Relaxed structures from a DFT study of gaseous GeCl3(StBu); name: (tert-butanethiolato)trichlorogermane

They can include metastable forms and fragments. An ion may have rearranged or come apart. Learned potentials proposed many of the starting structures.

The neutral form of GeCl3(StBu) (4 C, 3 Cl, 1 Ge, 9 H and 1 S atoms, singlet), relaxed in ωB97X-D3(BJ):
18
pbc="F F F"
Ge -1.924 -0.322 -1.779
Cl -3.419 0.742 -2.845
Cl -2.903 -1.626 -0.407
Cl -0.95 -1.595 -3.181
C -0.339 0.162 1.659
C 0.419 0.327 0.339
C 1.598 1.291 0.518
C 0.914 -1.019 -0.189
S -0.664 1.195 -0.886
H -0.687 1.136 2.036
H 0.33 -0.284 2.413
H -1.212 -0.494 1.541
H 2.163 1.406 -0.419
H 2.277 0.895 1.29
H 1.255 2.286 0.842
H 1.652 -1.435 0.516
H 1.393 -0.914 -1.173
H 0.097 -1.752 -0.274

The cation of GeCl3(StBu) (4 C, 3 Cl, 1 Ge, 9 H and 1 S atoms, charge +1, doublet), relaxed in ωB97X-D3(BJ):
18
pbc="F F F"
Ge -2.115 1.487 -1.076
Cl -2.848 1.737 -3.011
Cl -1.048 3.148 -0.392
Cl -3.538 0.774 0.275
C -0.249 -0.072 1.375
C 0.432 -0.466 0.066
C 1.624 0.458 -0.278
C 0.856 -1.942 0.056
S -0.657 -0.28 -1.386
H -0.521 0.993 1.404
H 0.47 -0.249 2.19
H -1.14 -0.684 1.573
H 2.094 0.195 -1.237
H 2.374 0.307 0.516
H 1.34 1.519 -0.285
H 1.605 -2.085 0.85
H 1.315 -2.231 -0.901
H 0.007 -2.609 0.263

The anion of GeCl3(StBu) (4 C, 3 Cl, 1 Ge, 9 H and 1 S atoms, charge -1, doublet), relaxed in ωB97X-D3(BJ):
18
pbc="F F F"
Ge -1.926 2.048 -0.432
Cl -3.229 2.312 -2.362
Cl -0.516 3.008 1.26
Cl -3.409 1.066 0.911
C -0.262 -0.64 1.192
C 0.401 -0.405 -0.167
C 1.666 0.447 -0.021
C 0.764 -1.757 -0.801
S -0.756 0.361 -1.374
H -0.502 0.308 1.691
H 0.427 -1.209 1.844
H -1.195 -1.212 1.079
H 2.149 0.591 -1
H 2.384 -0.055 0.653
H 1.426 1.434 0.397
H 1.502 -2.281 -0.168
H 1.203 -1.619 -1.802
H -0.128 -2.395 -0.903

The neutral form of GeCl2(StBu) (4 C, 2 Cl, 1 Ge, 9 H and 1 S atoms, doublet), relaxed in ωB97X-D3(BJ):
17
pbc="F F F"
Ge -2.488 -1.154 0.54
Cl -4.276 -1.771 -0.485
Cl -1.49 -2.969 1.184
C 0.109 0.635 1.279
C 0.256 0.324 -0.212
C 0.771 1.561 -0.959
C 1.194 -0.865 -0.435
S -1.379 -0.039 -0.992
H -0.623 1.439 1.45
H 1.082 0.962 1.682
H -0.197 -0.254 1.853
H 1.781 1.813 -0.599
H 0.832 1.373 -2.043
H 0.113 2.427 -0.794
H 2.192 -0.629 -0.029
H 0.821 -1.769 0.067
H 1.301 -1.085 -1.507

The cation of GeCl2(StBu) (4 C, 2 Cl, 1 Ge, 9 H and 1 S atoms, charge +1, singlet), relaxed in ωB97X-D3(BJ):
17
pbc="F F F"
Ge -2.72 -0.442 -0.242
Cl -4.551 -0.388 -1.182
Cl -2.787 -1.293 1.636
C 1.51 0.776 -1.052
C 0.42 0.159 -0.166
C 0.686 -1.322 0.091
C 0.223 0.965 1.115
S -1.087 0.349 -1.274
H 2.463 0.725 -0.503
H 1.632 0.224 -1.995
H 1.304 1.833 -1.277
H 1.639 -1.415 0.636
H -0.092 -1.784 0.716
H 0.776 -1.886 -0.848
H -0.015 2.016 0.898
H -0.563 0.542 1.757
H 1.162 0.941 1.69

The anion of GeCl2(StBu) (4 C, 2 Cl, 1 Ge, 9 H and 1 S atoms, charge -1, singlet), relaxed in ωB97X-D3(BJ):
17
pbc="F F F"
Ge 0.276 3.104 -0.882
Cl 1.201 3.389 1.214
Cl 2.106 2.028 -1.789
C 0.124 -1.018 -1.242
C -0.381 -0.266 -0.005
C 0.762 -0.045 0.987
C -1.5 -1.073 0.667
S -1.15 1.322 -0.524
H 0.902 -0.436 -1.756
H -0.7 -1.194 -1.951
H 0.549 -1.996 -0.948
H 0.419 0.529 1.86
H 1.15 -1.022 1.33
H 1.586 0.515 0.526
H -1.869 -0.553 1.565
H -1.125 -2.069 0.966
H -2.35 -1.215 -0.019
